Relaxed crystal structures

LuSb2O4Br (P4/mmm), relaxed in r2SCAN:
{"group": "P4/mmm", "cell": {"a": 3.761, "c": 9.059}, "sites": [["Lu", "1a", 0, 0, 0], ["Sb", "2h", 0.5, 0.5, 0.2663], ["O", "4i", 0, 0.5, 0.1503], ["Br", "1b", 0, 0, 0.5]]}

KIr4As3 (P4/mmm), no spin, relaxed in r2SCAN:
{"group": "P4/mmm", "cell": {"a": 4.008, "c": 9.551}, "sites": [["As", "1a", 0, 0, 0], ["As", "2h", 0.5, 0.5, 0.302], ["Ir", "4i", 0, 0.5, 0.1573], ["K", "1b", 0, 0, 0.5]]}

KPt4Si3 (P4/mmm), relaxed in r2SCAN:
{"group": "P4/mmm", "cell": {"a": 4.069, "c": 8.211}, "sites": [["Si", "1a", 0, 0, 0], ["Si", "2h", 0.5, 0.5, 0.3383], ["Pt", "4i", 0, 0.5, 0.1774], ["K", "1b", 0, 0, 0.5]]}

KPt4SiAs2 (P4/mmm), no spin, relaxed in r2SCAN:
{"group": "P4/mmm", "cell": {"a": 3.966, "c": 10.108}, "sites": [["Si", "1a", 0, 0, 0], ["As", "2h", 0.5, 0.5, 0.2991], ["Pt", "4i", 0, 0.5, 0.1461], ["K", "1b", 0, 0, 0.5]]}

KPt4BAs2 (P4/mmm), no spin, relaxed in r2SCAN:
{"group": "P4/mmm", "cell": {"a": 3.862, "c": 10.06}, "sites": [["B", "1a", 0, 0, 0], ["As", "2h", 0.5, 0.5, 0.2928], ["Pt", "4i", 0, 0.5, 0.1356], ["K", "1b", 0, 0, 0.5]]}

KIr4SiAs2 (P4/mmm), no spin, relaxed in r2SCAN:
{"group": "P4/mmm", "cell": {"a": 4.001, "c": 9.385}, "sites": [["Si", "1a", 0, 0, 0], ["As", "2h", 0.5, 0.5, 0.2968], ["Ir", "4i", 0, 0.5, 0.1522], ["K", "1b", 0, 0, 0.5]]}
